Relaxed structures: P4/mmm MnPt(001) on P-4m2 AlInP2(001) [zincblende (100)]

2 cells of MnPt(001) on 2 of AlInP2(001), with [100] along [110]; the film is strained by +0.1% and +0.1% in the plane and −0.1% along its normal. The learned potential PET-MAD placed the film on the substrate, for up to three pairs of terminations. DFT then relaxed up to 6 Å on each side of the interface, with the rest of the substrate held and the rest of the film rigid, and the same atoms of each slab alone.

The interface (8 Al, 8 In, 16 Mn, 16 P and 16 Pt atoms), relaxed in r2SCAN+rVV10:
64
Lattice="3.9996 3.9996 0 -3.9996 3.9996 0 0 0 48" pbc="T T F"
In -0.004 0.006 6.746
P -0.002 2.36 7.048
P -0.002 5.654 7.048
Al 1.999 2.001 8.409
Al 1.997 5.999 8.407
P -2.015 4.001 9.726
P 2.019 3.999 9.728
In 0 0 11.271
In 0 4 11.271
P 0 2 12.821
P 0 5.999 12.821
Al -2 2 14.115
Al 2 2 14.115
P -2 4 15.41
P 2 4 15.41
In 0 0 16.959
In 0 4 16.959
P 0 2 18.509
P 0 5.999 18.509
Al -2 2 19.803
Al 2 2 19.803
P -2 4 21.098
P 2 4 21.098
In 0.003 3.998 22.608
In 0.003 7.946 22.699
P -0.173 2.041 24.136
P 0.019 5.889 24.291
Al 1.873 2.022 25.191
In -1.16 3.048 26.437
Al 0.641 5.292 26.647
P 2.584 3.247 27.164
P 0.948 1.173 27.277
Mn 2.739 5.193 28.721
Mn 0.75 7.206 28.725
Mn 0.74 3.21 28.766
Mn -1.204 5.264 28.793
Pt -1.238 3.216 30.533
Pt 0.758 1.214 30.59
Pt 2.761 3.226 30.614
Pt 0.76 5.215 30.551
Mn 0.752 3.222 32.402
Mn -1.236 5.205 32.4
Mn 2.756 5.228 32.404
Mn 0.769 7.209 32.401
Pt 0.76 1.215 34.209
Pt -1.239 3.215 34.209
Pt 2.76 3.215 34.209
Pt 0.76 5.215 34.209
Mn 0.76 3.215 36.032
Mn -1.239 5.215 36.032
Mn 2.76 5.215 36.032
Mn 0.76 7.214 36.032
Pt 0.76 1.215 37.855
Pt -1.239 3.215 37.855
Pt 2.76 3.215 37.855
Pt 0.76 5.215 37.855
Mn 0.76 3.215 39.677
Mn -1.239 5.215 39.677
Mn 2.76 5.215 39.677
Mn 0.76 7.214 39.677
Pt 0.76 1.215 41.5
Pt -1.239 3.215 41.5
Pt 2.76 3.215 41.5
Pt 0.76 5.215 41.5

The strained slab of P4/mmm MnPt(001) alone (16 Mn and 16 Pt atoms), relaxed in r2SCAN+rVV10:
32
Lattice="3.9996 3.9996 0 -3.9996 3.9996 0 0 0 25.92" pbc="T T F"
Mn 0.75 3.155 6.617
Mn -1.249 5.155 6.617
Mn 2.75 5.155 6.617
Mn 0.75 7.155 6.617
Pt 0.75 1.155 8.382
Pt -1.25 3.155 8.382
Pt 2.75 3.155 8.382
Pt 0.75 5.155 8.382
Mn 0.75 3.155 10.237
Mn -1.25 5.155 10.237
Mn 2.75 5.155 10.237
Mn 0.75 7.155 10.237
Pt 0.75 1.155 12.049
Pt -1.25 3.155 12.049
Pt 2.75 3.155 12.049
Pt 0.75 5.155 12.049
Mn 0.75 3.155 13.871
Mn -1.25 5.155 13.871
Mn 2.75 5.155 13.871
Mn 0.75 7.155 13.871
Pt 0.75 1.155 15.694
Pt -1.25 3.155 15.694
Pt 2.75 3.155 15.694
Pt 0.75 5.155 15.694
Mn 0.75 3.155 17.516
Mn -1.25 5.155 17.516
Mn 2.75 5.155 17.516
Mn 0.75 7.155 17.516
Pt 0.75 1.155 19.339
Pt -1.25 3.155 19.339
Pt 2.75 3.155 19.339
Pt 0.75 5.155 19.339
